Relaxed structures from a DFT study of B on Si's site next to interstitial H in Si3N4 (P63/m)

They can include metastable forms and reference structures, such as a clean host or a free molecule. Learned potentials proposed many of the starting structures, and made any amorphous part.

A periodic cell (BHN96Si71), relaxed in HSE06:
169
Lattice="0 -13.173 0 11.4082 -6.5865 0 -3.8027 6.5865 11.6245" pbc="T T T"
Si 9.21 -8.077 0.625
N 8.62 -15.351 0.732
Si 5.396 -14.701 0.742
Si 10.02 -14.325 0.729
N 5.202 -12.977 0.737
N 1.369 -11.207 0.73
N 8.984 -11.19 0.72
Si -0.213 -10.493 0.728
Si 7.395 -10.493 0.72
N -0.008 -8.777 0.733
N 4.819 -8.766 0.725
N 7.619 -8.779 0.673
Si 1.579 -8.098 0.73
Si 6.228 -7.746 0.718
N 1.398 -6.372 0.726
N 9.006 -6.365 0.715
N 5.182 -4.612 0.725
Si 3.592 -3.915 0.726
N 1.024 -2.18 0.714
N 3.804 -2.2 0.734
Si 2.425 -1.158 0.726
N 10.029 -8.546 2.114
N 10.388 -17.581 2.18
Si 7.814 -15.847 2.189
N 6.228 -15.143 2.204
N 2.397 -13.382 2.181
N 9.991 -13.374 2.181
Si 5.184 -12.021 2.184
Si 2.211 -11.656 2.181
Si 9.817 -11.647 2.176
N 3.802 -10.979 2.184
N 6.587 -10.995 2.175
Si 4.012 -9.261 2.18
N 2.425 -8.553 2.178
N 6.197 -6.795 2.172
Si 1.378 -5.426 2.181
Si 8.985 -5.428 2.171
Si 6.015 -5.068 2.177
N -0.001 -4.386 2.179
N 2.787 -4.413 2.182
N 7.604 -4.389 2.176
Si 0.205 -2.668 2.16
N 8.622 -15.347 3.642
Si 10.025 -14.326 3.634
N 5.216 -12.967 3.642
N 1.374 -11.209 3.636
N 8.982 -11.198 3.63
Si -0.21 -10.499 3.632
Si 7.396 -10.495 3.627
N -0.001 -8.781 3.633
N 4.821 -8.761 3.632
N 7.607 -8.78 3.61
Si 1.59 -8.104 3.633
Si 9.201 -8.106 3.588
Si 6.225 -7.741 3.627
N 1.409 -6.378 3.632
N 9.016 -6.381 3.619
N 5.18 -4.617 3.632
Si 3.594 -3.914 3.635
N 1.013 -2.171 3.621
Si 2.421 -1.157 3.634
Si 5.397 -14.693 3.666
N 3.805 -2.197 3.656
Si 5.185 -12.009 5.087
Si 2.212 -11.658 5.089
N 3.801 -10.975 5.089
N 6.588 -10.991 5.081
Si 4.013 -9.26 5.085
N 2.427 -8.557 5.085
N -1.411 -6.792 5.088
N 6.193 -6.791 5.082
Si 1.378 -5.433 5.087
Si 8.988 -5.433 5.075
Si -1.592 -5.066 5.084
Si 6.019 -5.065 5.084
N 0 -4.389 5.085
N 2.785 -4.409 5.09
N 7.609 -4.39 5.08
Si 0.209 -2.672 5.077
Si 7.82 -2.674 5.1
N -1.376 -1.964 5.06
N 6.237 -1.96 5.135
N 2.401 -0.213 5.093
N -1.015 2.17 5.084
N 5.213 -12.947 6.542
N 1.38 -11.206 6.543
N 8.978 -11.204 6.537
Si -0.21 -10.505 6.54
Si 7.396 -10.492 6.533
N -0.001 -8.79 6.54
N 4.821 -8.766 6.54
N 7.602 -8.778 6.522
Si 1.59 -8.115 6.539
Si 9.19 -8.101 6.517
Si -1.379 -7.744 6.541
Si 6.222 -7.741 6.535
N 1.391 -6.393 6.532
N 9.006 -6.375 6.532
N 5.188 -4.607 6.539
Si 3.596 -3.922 6.543
N 1.022 -2.181 6.538
Si 2.429 -1.16 6.548
N 8.625 -15.351 6.551
N 3.835 -2.194 6.596
Si 5.434 -1.479 6.61
Si 5.207 -12.024 8.001
N 3.815 -10.994 8.013
N 6.592 -10.983 7.989
Si 4.02 -9.271 7.996
N 2.435 -8.563 7.993
N -1.402 -6.793 7.993
N 6.195 -6.792 7.988
Si 1.367 -5.448 7.987
Si -1.596 -5.069 7.991
Si 6.008 -5.068 7.996
N 2.788 -4.468 7.976
N -0.005 -4.394 7.991
N 7.591 -4.373 7.991
Si 0.188 -2.675 7.987
Si 7.819 -2.656 8.017
N -1.394 -1.968 7.974
N 2.392 -0.212 8.001
Si -2.434 1.165 7.986
Si 2.216 1.515 7.997
N -1.019 2.168 7.99
N 6.289 -1.81 8.123
H 4.17 -2.069 8.573
Si 7.397 -10.488 9.444
N 0.017 -8.79 9.447
N 4.822 -8.763 9.448
N 7.603 -8.774 9.44
Si -1.353 -7.743 9.445
Si 6.222 -7.737 9.445
N 1.397 -6.391 9.449
N -2.433 -4.62 9.445
N 5.16 -4.634 9.442
N 3.655 -2.265 9.417
Si -2.217 -1.51 9.438
N -2.407 0.216 9.441
N 5.329 0.163 9.443
N 1.375 1.966 9.444
Si -0.213 2.67 9.444
N -2.727 4.385 9.443
Si 1.604 -8.115 9.451
Si 3.56 -3.972 9.453
N 0.934 -2.146 9.451
Si 2.349 -1.16 9.454
B 5.931 -1.178 9.455
N 6.3 -1.807 10.765
Si 5.201 -12.025 10.886
N 3.812 -10.993 10.875
N 6.589 -10.984 10.897
Si 4.018 -9.272 10.901
N 2.434 -8.563 10.91
N -1.403 -6.794 10.898
N 6.193 -6.788 10.9
Si 1.361 -5.445 10.907
Si -1.6 -5.071 10.9
Si 6.008 -5.062 10.891
N -0.012 -4.394 10.904
N 2.769 -4.438 10.912
N 7.592 -4.371 10.894
Si 0.18 -2.675 10.906
Si 7.821 -2.652 10.872
N -1.4 -1.969 10.903
N 2.373 -0.207 10.897
Si -2.434 1.167 10.897
Si 2.212 1.517 10.896
N -1.018 2.17 10.899

A periodic cell (BHN96Si71, charge -2), relaxed in HSE06:
169
Lattice="0 -13.173 0 11.4082 -6.5865 0 -3.8027 6.5865 11.6245" pbc="T T T"
Si 9.223 -8.085 0.591
N 8.619 -15.344 0.736
Si 5.397 -14.694 0.747
Si 10.024 -14.326 0.729
N 5.192 -12.975 0.743
N 1.374 -11.207 0.727
N 8.986 -11.198 0.726
Si -0.214 -10.5 0.722
Si 7.396 -10.492 0.708
N -0.005 -8.782 0.741
N 4.823 -8.765 0.72
N 7.625 -8.781 0.721
Si 1.583 -8.104 0.727
Si 6.243 -7.745 0.698
N 1.404 -6.379 0.729
N 8.993 -6.362 0.706
N 5.182 -4.607 0.729
Si 3.593 -3.917 0.727
N 1.061 -2.216 0.73
N 3.811 -2.202 0.731
Si 2.427 -1.165 0.727
N 10.038 -8.542 2.117
N 10.389 -17.586 2.177
Si 7.812 -15.847 2.19
N 6.23 -15.137 2.209
N 2.395 -13.382 2.181
N 9.997 -13.377 2.184
Si 5.187 -12.021 2.189
Si 2.214 -11.657 2.178
Si 9.818 -11.647 2.174
N 3.804 -10.978 2.186
N 6.59 -11 2.178
Si 4.019 -9.261 2.171
N 2.429 -8.555 2.179
N 6.194 -6.795 2.17
Si 1.38 -5.428 2.181
Si 8.982 -5.436 2.156
Si 6.015 -5.07 2.175
N 0.001 -4.389 2.188
N 2.792 -4.421 2.185
N 7.604 -4.388 2.18
Si 0.209 -2.667 2.161
N 8.621 -15.347 3.642
Si 10.024 -14.329 3.636
N 5.213 -12.967 3.648
N 1.377 -11.206 3.631
N 8.981 -11.203 3.633
Si -0.21 -10.503 3.628
Si 7.393 -10.498 3.628
N 0 -8.784 3.635
N 4.823 -8.761 3.629
N 7.608 -8.783 3.621
Si 1.592 -8.106 3.633
Si 9.204 -8.109 3.579
Si 6.23 -7.74 3.621
N 1.409 -6.381 3.634
N 9.014 -6.382 3.614
N 5.181 -4.617 3.633
Si 3.595 -3.913 3.64
N 1.016 -2.175 3.625
N 3.805 -2.198 3.64
Si 2.423 -1.158 3.638
Si 5.4 -14.694 3.684
Si 5.181 -12.022 5.105
Si 2.213 -11.659 5.089
N 3.802 -10.975 5.083
N 6.586 -10.997 5.083
Si 4.016 -9.262 5.083
N 2.432 -8.552 5.084
N -1.408 -6.793 5.088
N 6.195 -6.791 5.079
Si 1.383 -5.429 5.091
Si 8.985 -5.434 5.07
Si -1.59 -5.066 5.086
Si 6.016 -5.062 5.09
N 0 -4.389 5.083
N 2.788 -4.414 5.091
N 7.608 -4.39 5.073
Si 0.212 -2.67 5.081
Si 7.813 -2.669 5.106
N -1.377 -1.967 5.055
N 6.234 -1.955 5.147
N 2.392 -0.21 5.09
N -1.012 2.164 5.078
N 8.667 -15.389 6.535
N 1.379 -11.194 6.534
N 8.978 -11.207 6.538
Si -0.21 -10.504 6.536
Si 7.391 -10.499 6.539
N 0.008 -8.788 6.538
N 4.819 -8.758 6.537
N 7.601 -8.782 6.517
Si 1.594 -8.106 6.541
Si 9.189 -8.106 6.513
Si -1.376 -7.751 6.542
Si 6.224 -7.739 6.534
N 1.388 -6.388 6.534
N 9.009 -6.38 6.524
N 5.184 -4.612 6.539
N 1.018 -2.177 6.535
N 3.822 -2.194 6.544
N 5.191 -12.948 6.556
Si 3.594 -3.905 6.559
Si 2.438 -1.16 6.562
Si 5.42 -1.499 6.672
Si 5.172 -12.021 8.023
N 3.793 -10.969 7.998
N 6.581 -10.979 7.985
Si 4.014 -9.262 7.995
N 2.436 -8.541 7.994
N -1.412 -6.8 7.995
N 6.204 -6.794 7.986
Si 1.384 -5.433 7.994
Si -1.591 -5.071 7.995
Si 6.005 -5.06 8.004
N 2.797 -4.468 7.98
N -0.003 -4.392 7.986
N 7.597 -4.386 7.978
Si 0.197 -2.664 7.994
Si 7.818 -2.657 8.008
N -1.401 -1.975 7.967
N 2.365 -0.199 7.99
Si -2.433 1.161 7.983
Si 2.207 1.509 7.996
N -1.009 2.154 7.984
N 6.339 -1.81 8.083
H 7.363 -13.486 9.444
Si 7.39 -10.504 9.443
N 0.019 -8.786 9.446
N 4.818 -8.753 9.448
N 7.601 -8.782 9.441
Si -1.373 -7.76 9.446
Si 6.225 -7.737 9.444
N 1.387 -6.385 9.45
N 5.159 -4.661 9.445
N -2.419 -4.599 9.445
Si 3.59 -3.861 9.446
N 3.687 -2.249 9.446
N 0.926 -2.114 9.44
Si -2.216 -1.52 9.435
Si 2.457 -1.203 9.442
B 6.302 -0.911 9.444
N -2.401 0.209 9.439
N 5.213 0.207 9.443
N 1.373 1.983 9.443
Si -0.217 2.674 9.444
N -2.677 4.29 9.445
Si 1.599 -8.102 9.453
N 6.34 -1.809 10.805
Si 5.171 -12.021 10.863
N 3.793 -10.969 10.89
N 6.581 -10.98 10.901
Si 4.012 -9.261 10.902
N 2.435 -8.541 10.913
N -1.412 -6.8 10.898
N 6.204 -6.794 10.903
Si 1.385 -5.434 10.907
Si -1.59 -5.071 10.894
Si 6.004 -5.059 10.885
N 2.797 -4.469 10.913
N -0.003 -4.392 10.905
N 7.597 -4.385 10.907
Si 0.199 -2.665 10.885
Si 7.819 -2.657 10.881
N -1.4 -1.976 10.903
N 2.365 -0.199 10.895
Si -2.433 1.163 10.896
Si 2.206 1.51 10.892
N -1.008 2.155 10.902

A periodic cell (BHN96Si71, charge -1, net moment 1 μB), relaxed in HSE06:
169
Lattice="0 -13.173 0 11.4082 -6.5865 0 -3.8027 6.5865 11.6245" pbc="T T T"
N 8.624 -15.347 0.728
Si 5.395 -14.694 0.727
Si 10.031 -14.329 0.728
N 5.216 -12.97 0.724
N 8.98 -11.205 0.729
Si -0.195 -10.504 0.748
Si 7.394 -10.498 0.729
N 0.003 -8.783 0.727
N 4.822 -8.761 0.722
N 7.604 -8.78 0.726
Si 1.594 -8.106 0.727
Si 9.196 -8.105 0.731
Si 6.221 -7.738 0.721
N 1.409 -6.378 0.721
N 9.019 -6.379 0.733
N 5.183 -4.616 0.71
Si 3.596 -3.912 0.716
N 1.018 -2.172 0.733
N 3.803 -2.196 0.726
Si 2.424 -1.149 0.743
N 1.39 -11.199 0.764
N 10.421 -17.602 2.203
Si 7.815 -15.847 2.183
N 6.227 -15.146 2.182
N 2.399 -13.374 2.186
N 10.005 -13.382 2.184
Si 5.179 -12.021 2.182
Si 9.812 -11.655 2.189
N 3.81 -10.978 2.172
N 6.586 -11.003 2.177
Si 4.014 -9.268 2.18
N 10.028 -8.559 2.185
N 2.434 -8.549 2.176
N 6.183 -6.795 2.179
Si 1.377 -5.429 2.177
Si 9.003 -5.428 2.19
Si 6.015 -5.065 2.171
N -0.005 -4.385 2.186
N 2.782 -4.408 2.171
N 7.613 -4.393 2.178
Si 0.214 -2.666 2.192
Si 2.216 -11.649 2.257
N 8.621 -15.344 3.634
Si 5.384 -14.689 3.636
Si 10.042 -14.347 3.635
N 5.206 -12.969 3.631
N 8.963 -11.214 3.642
Si 7.369 -10.508 3.645
N 0.011 -8.803 3.632
N 4.811 -8.786 3.64
N 7.591 -8.788 3.635
Si 1.594 -8.111 3.635
Si 9.184 -8.111 3.637
Si 6.202 -7.752 3.635
N 1.4 -6.38 3.626
N 9.005 -6.386 3.636
N 5.172 -4.607 3.622
Si 3.583 -3.895 3.628
N 1.019 -2.158 3.642
N 3.788 -2.18 3.642
N 1.435 -11.237 3.739
Si -0.139 -10.544 3.667
Si 2.416 -1.096 3.671
Si 5.089 -12.013 5.088
B 2.227 -11.667 5.083
N 3.688 -11.023 5.083
N 6.535 -11 5.09
Si 3.969 -9.327 5.083
N 2.436 -8.52 5.083
N -1.399 -6.803 5.089
N 6.176 -6.791 5.081
Si 1.375 -5.434 5.083
Si 8.983 -5.427 5.085
Si -1.598 -5.077 5.091
Si 6.004 -5.063 5.08
N -0.008 -4.392 5.085
N 2.779 -4.412 5.08
N 7.598 -4.389 5.083
Si 0.209 -2.672 5.086
Si 7.813 -2.672 5.087
N -1.387 -1.98 5.088
N 6.227 -1.97 5.087
N 2.399 -0.105 5.087
N -1.026 2.172 5.086
N 1.449 -11.215 6.432
N 8.62 -15.344 6.541
N 5.207 -12.968 6.545
N 8.964 -11.215 6.541
Si -0.141 -10.544 6.506
Si 7.371 -10.509 6.535
N 0.009 -8.803 6.541
N 4.812 -8.786 6.526
N 7.592 -8.79 6.536
Si 1.594 -8.113 6.533
Si 9.183 -8.11 6.537
Si -1.368 -7.76 6.543
Si 6.203 -7.752 6.529
N 1.4 -6.381 6.54
N 8.972 -6.385 6.536
N 5.17 -4.607 6.536
Si 3.58 -3.893 6.533
N 1.037 -2.189 6.531
N 3.79 -2.179 6.528
Si 5.385 -1.515 6.537
Si 2.416 -1.098 6.502
H 0.055 0.068 6.48
Si 2.221 1.527 7.915
Si 5.183 -12.021 7.995
N 3.815 -10.977 8
N 6.59 -11.004 8.004
Si 4.015 -9.267 7.986
N 2.435 -8.549 7.992
N -1.406 -6.797 7.995
N 6.181 -6.795 7.984
Si 1.376 -5.431 7.989
Si -1.598 -5.07 7.998
Si 6.013 -5.066 7.985
N -0.006 -4.389 7.99
N 2.781 -4.409 7.99
N 7.608 -4.39 7.994
Si 0.215 -2.672 7.981
Si 7.814 -2.672 7.992
N -1.378 -1.972 7.986
N 6.227 -1.971 7.992
N 2.402 -0.2 7.985
Si -2.412 1.16 7.981
N -0.993 2.161 7.969
N 0.002 -8.783 9.446
N 4.823 -8.762 9.444
N 7.606 -8.78 9.444
Si 1.594 -8.107 9.441
Si 6.223 -7.741 9.441
N 1.409 -6.38 9.445
N 5.179 -4.616 9.444
Si 3.592 -3.911 9.442
N 1.018 -2.172 9.438
N 3.802 -2.195 9.444
Si -2.21 -1.518 9.441
Si 5.394 -1.52 9.447
Si 2.422 -1.148 9.429
N -2.393 0.208 9.438
N 1.39 1.974 9.406
Si -0.196 2.669 9.423
N -2.785 4.413 9.448
Si 7.398 -10.5 9.454
Si -1.378 -7.741 9.452
N -2.425 -4.62 9.461
N 5.219 0.204 9.453
Si 5.19 -12.017 10.904
N 3.809 -10.977 10.898
N 6.596 -10.998 10.913
Si 4.016 -9.262 10.897
N 2.43 -8.556 10.897
N -1.408 -6.792 10.908
N 6.197 -6.792 10.897
Si 1.382 -5.432 10.899
Si -1.589 -5.065 10.926
Si 6.016 -5.066 10.899
N 0.003 -4.389 10.897
N 2.787 -4.412 10.897
N 7.609 -4.39 10.9
Si 0.213 -2.673 10.893
Si 7.818 -2.672 10.904
N -1.373 -1.966 10.894
N 6.23 -1.972 10.902
N 2.393 -0.204 10.889
Si -2.417 1.157 10.891
Si 2.215 1.523 10.869
N -1.009 2.172 10.883

A periodic cell (BHN96Si71, charge -1, net moment 1 μB), relaxed in HSE06:
169
Lattice="0 -13.173 0 11.4082 -6.5865 0 -3.8027 6.5865 11.6245" pbc="T T T"
Si 9.225 -8.082 0.606
N 8.617 -15.346 0.729
Si 5.392 -14.703 0.742
Si 10.02 -14.325 0.722
N 5.188 -12.983 0.739
N 1.367 -11.208 0.722
N 8.976 -11.2 0.72
Si -0.217 -10.495 0.719
Si 7.389 -10.496 0.711
N -0.007 -8.778 0.728
N 4.822 -8.772 0.714
N 7.621 -8.782 0.686
Si 1.582 -8.101 0.719
Si 6.234 -7.748 0.704
N 1.396 -6.376 0.72
N 8.993 -6.364 0.704
N 5.178 -4.611 0.721
Si 3.587 -3.919 0.721
N 1.045 -2.204 0.719
N 3.804 -2.205 0.727
Si 2.424 -1.164 0.722
N 10.033 -8.544 2.116
N 10.384 -17.583 2.172
Si 7.81 -15.847 2.185
N 6.225 -15.143 2.203
N 2.392 -13.383 2.176
N 9.991 -13.377 2.177
Si 5.179 -12.025 2.184
Si 2.208 -11.658 2.173
Si 9.812 -11.649 2.172
N 3.799 -10.98 2.179
N 6.582 -10.999 2.171
Si 4.013 -9.264 2.169
N 2.426 -8.554 2.17
N 6.192 -6.796 2.164
Si 1.374 -5.429 2.174
Si 8.979 -5.433 2.156
Si 6.011 -5.069 2.17
N -0.005 -4.39 2.178
N 2.784 -4.42 2.178
N 7.6 -4.389 2.172
Si 0.205 -2.67 2.155
N 8.617 -15.348 3.637
Si 10.021 -14.329 3.63
N 5.21 -12.969 3.642
N 1.372 -11.207 3.626
N 8.975 -11.203 3.626
Si -0.214 -10.502 3.624
Si 7.389 -10.498 3.623
N -0.004 -8.784 3.627
N 4.819 -8.762 3.624
N 7.604 -8.783 3.609
Si 1.588 -8.107 3.625
Si 9.199 -8.108 3.58
Si 6.224 -7.741 3.618
N 1.404 -6.382 3.626
N 9.009 -6.382 3.61
N 5.174 -4.62 3.626
Si 3.589 -3.915 3.632
N 1.012 -2.176 3.618
N 3.8 -2.199 3.642
Si 2.418 -1.159 3.63
Si 5.395 -14.696 3.673
Si 5.178 -12.02 5.095
Si 2.209 -11.658 5.082
N 3.798 -10.976 5.08
N 6.581 -10.994 5.077
Si 4.012 -9.263 5.078
N 2.427 -8.556 5.077
N -1.412 -6.794 5.082
N 6.19 -6.792 5.074
Si 1.374 -5.434 5.081
Si 8.979 -5.433 5.066
Si -1.597 -5.069 5.08
Si 6.011 -5.064 5.081
N -0.006 -4.391 5.078
N 2.78 -4.413 5.085
N 7.601 -4.391 5.071
Si 0.206 -2.674 5.071
Si 7.81 -2.671 5.099
N -1.38 -1.965 5.053
N 6.229 -1.959 5.138
N 2.39 -0.211 5.085
N -1.018 2.165 5.074
N 8.651 -15.377 6.534
N 5.191 -12.95 6.547
N 1.375 -11.198 6.53
N 8.971 -11.207 6.531
Si -0.216 -10.507 6.531
Si 7.388 -10.494 6.531
N 0.002 -8.792 6.532
N 4.817 -8.761 6.532
N 7.599 -8.778 6.515
Si 1.589 -8.116 6.533
Si 9.188 -8.101 6.51
Si -1.379 -7.75 6.534
Si 6.22 -7.738 6.53
N 1.383 -6.395 6.524
N 9.002 -6.377 6.522
N 5.174 -4.615 6.533
Si 3.587 -3.909 6.544
N 1.016 -2.184 6.528
Si 2.429 -1.163 6.545
N 3.817 -2.196 6.568
Si 5.422 -1.496 6.647
Si 5.185 -12.021 8.01
N 3.798 -10.98 7.999
N 6.579 -10.975 7.979
Si 4.015 -9.267 7.989
N 2.433 -8.553 7.987
N -1.409 -6.8 7.987
N 6.193 -6.789 7.983
Si 1.356 -5.452 7.982
Si -1.607 -5.077 7.987
Si 6.004 -5.058 7.99
N 2.772 -4.472 7.971
N -0.016 -4.399 7.98
N 7.589 -4.377 7.978
Si 0.188 -2.68 7.977
Si 7.819 -2.65 8.006
N -1.393 -1.967 7.967
N 2.359 -0.203 7.985
Si -2.44 1.164 7.978
Si 2.206 1.52 7.988
N -1.016 2.156 7.98
N 6.326 -1.801 8.091
Si 7.388 -10.501 9.437
N 0.014 -8.789 9.441
N 4.817 -8.756 9.443
N 7.599 -8.779 9.435
Si 1.597 -8.114 9.447
Si -1.373 -7.755 9.44
Si 6.222 -7.737 9.439
N 1.384 -6.393 9.443
N -2.428 -4.605 9.439
N 5.153 -4.634 9.439
Si 3.55 -3.975 9.44
N 3.617 -2.288 9.44
N 0.954 -2.165 9.434
H 4.558 -1.936 9.448
Si -2.221 -1.515 9.43
Si 2.368 -1.157 9.436
B 6.271 -0.947 9.438
N -2.412 0.212 9.434
N 5.25 0.191 9.438
N 1.368 1.976 9.438
Si -0.223 2.673 9.438
N -2.689 4.312 9.439
N 6.326 -1.801 10.786
Si 5.185 -12.021 10.866
N 3.798 -10.98 10.879
N 6.579 -10.975 10.895
Si 4.014 -9.266 10.896
N 2.431 -8.553 10.907
N -1.409 -6.801 10.893
N 6.193 -6.789 10.894
Si 1.357 -5.454 10.905
Si -1.606 -5.077 10.89
Si 6.004 -5.058 10.887
N 2.772 -4.473 10.909
N -0.015 -4.4 10.899
N 7.589 -4.376 10.896
Si 0.189 -2.681 10.891
Si 7.819 -2.649 10.872
N -1.392 -1.968 10.892
N 2.359 -0.202 10.888
Si -2.44 1.166 10.889
Si 2.206 1.52 10.888
N -1.016 2.157 10.895

A periodic cell (BHN96Si71), relaxed in HSE06:
169
Lattice="0 -13.173 0 11.4082 -6.5865 0 -3.8027 6.5865 11.6245" pbc="T T T"
N 8.621 -15.354 0.726
Si 5.391 -14.7 0.726
Si 10.026 -14.335 0.727
N 5.213 -12.976 0.721
N 8.976 -11.212 0.729
Si -0.201 -10.509 0.745
Si 7.391 -10.504 0.728
N -0.003 -8.789 0.729
N 4.817 -8.766 0.723
N 7.601 -8.786 0.725
Si 1.589 -8.112 0.728
Si 9.193 -8.11 0.729
Si 6.218 -7.746 0.727
N 1.405 -6.385 0.726
N 9.014 -6.384 0.732
N 5.177 -4.621 0.724
Si 3.589 -3.918 0.726
N 1.014 -2.179 0.73
N 3.799 -2.203 0.723
Si 2.419 -1.158 0.733
N 1.385 -11.204 0.753
N 10.425 -17.613 2.206
Si 7.813 -15.853 2.181
N 6.225 -15.15 2.18
N 2.397 -13.382 2.176
N 10.002 -13.388 2.184
Si 5.178 -12.027 2.177
Si 2.217 -11.658 2.228
Si 9.807 -11.661 2.187
N 3.808 -10.984 2.17
N 6.582 -11.008 2.176
Si 4.009 -9.273 2.178
N 2.427 -8.559 2.179
N 10.024 -8.564 2.183
N 6.179 -6.801 2.184
Si 1.373 -5.435 2.18
Si 9.001 -5.435 2.189
Si 6.014 -5.072 2.181
N -0.008 -4.392 2.188
N 2.777 -4.413 2.177
N 7.611 -4.399 2.18
Si 0.208 -2.673 2.187
N 8.622 -15.354 3.633
Si 5.385 -14.694 3.633
Si 10.037 -14.351 3.632
N 5.198 -12.973 3.63
N 8.959 -11.215 3.64
Si 7.366 -10.512 3.641
N 0.008 -8.812 3.641
N 4.804 -8.792 3.641
N 7.587 -8.793 3.636
Si 1.588 -8.115 3.633
Si 9.18 -8.119 3.633
Si 6.199 -7.758 3.636
N 1.399 -6.386 3.632
N 9.006 -6.392 3.637
N 5.171 -4.611 3.629
Si 3.582 -3.901 3.63
N 1.014 -2.16 3.637
N 3.789 -2.186 3.641
Si 2.415 -1.115 3.649
N 1.444 -11.253 3.725
Si -0.138 -10.55 3.663
B 2.297 -11.711 4.968
Si 5.098 -12.023 5.085
N 3.675 -11.034 5.083
N 6.527 -11.001 5.088
Si 3.965 -9.327 5.078
N 2.419 -8.547 5.091
N -1.403 -6.8 5.084
N 6.175 -6.798 5.084
Si 1.372 -5.427 5.08
Si 8.971 -5.441 5.084
Si -1.601 -5.07 5.087
Si 6 -5.07 5.083
N -0.009 -4.386 5.088
N 2.775 -4.408 5.082
N 7.595 -4.397 5.088
Si 0.205 -2.667 5.083
Si 7.813 -2.68 5.083
N -1.39 -1.98 5.087
N 6.231 -1.97 5.085
N 2.399 -0.113 5.073
N -1.029 2.164 5.091
H 0.833 0.889 6.385
N 8.633 -15.362 6.54
N 5.194 -12.974 6.543
N 1.311 -11.379 6.468
N 8.959 -11.214 6.538
Si -0.262 -10.456 6.525
Si 7.366 -10.511 6.534
N 0.012 -8.775 6.544
N 4.803 -8.794 6.523
N 7.585 -8.793 6.536
Si 1.602 -8.083 6.533
Si 9.178 -8.12 6.537
Si 6.198 -7.758 6.529
Si -1.385 -7.735 6.541
N 1.405 -6.37 6.539
N 9.008 -6.391 6.539
N 5.167 -4.616 6.538
Si 3.582 -3.905 6.534
N 3.799 -2.19 6.525
N 1.018 -2.141 6.527
Si 5.393 -1.521 6.536
Si 2.442 -1.118 6.498
Si 5.182 -12.028 7.991
N 3.797 -10.978 7.978
N 6.578 -11.005 8.001
Si 4.01 -9.263 7.985
N 2.413 -8.579 7.984
N -1.412 -6.791 7.994
N 6.177 -6.802 7.983
Si 1.373 -5.423 7.992
Si -1.601 -5.061 7.995
Si 6.004 -5.074 7.988
N -0.007 -4.383 7.983
N 2.777 -4.404 7.99
N 7.599 -4.398 7.99
Si 0.212 -2.665 7.98
Si 7.812 -2.681 7.993
N -1.382 -1.973 7.987
N 6.23 -1.97 7.99
N 2.393 -0.212 7.987
Si -2.433 1.145 7.99
Si 2.238 1.499 7.998
N -1.019 2.168 7.983
N -0.007 -8.786 9.441
N 4.814 -8.766 9.44
N 7.6 -8.786 9.443
Si 1.585 -8.111 9.443
Si -1.387 -7.741 9.449
Si 6.219 -7.746 9.441
N 1.409 -6.384 9.439
N 5.174 -4.623 9.444
Si 3.59 -3.915 9.444
N 1.013 -2.174 9.44
N 3.802 -2.199 9.441
Si -2.216 -1.527 9.444
Si 5.393 -1.522 9.445
Si 2.42 -1.163 9.442
N -2.397 0.201 9.442
N 5.206 0.203 9.448
N 1.377 1.966 9.43
Si -0.213 2.671 9.442
N -2.787 4.405 9.446
Si 7.391 -10.504 9.454
N -2.431 -4.619 9.455
Si 5.185 -12.022 10.905
N 3.801 -10.982 10.892
N 6.59 -11.004 10.912
Si 4.01 -9.266 10.897
N 2.423 -8.564 10.893
N -1.413 -6.796 10.902
N 6.192 -6.798 10.896
Si 1.38 -5.437 10.897
Si -1.593 -5.069 10.916
Si 6.01 -5.072 10.899
N 0 -4.396 10.892
N 2.782 -4.414 10.896
N 7.603 -4.396 10.898
Si 0.208 -2.679 10.895
Si 7.813 -2.679 10.902
N -1.378 -1.974 10.896
N 6.227 -1.973 10.899
N 2.39 -0.21 10.894
Si -2.426 1.149 10.898
Si 2.211 1.515 10.896
N -1.017 2.166 10.893
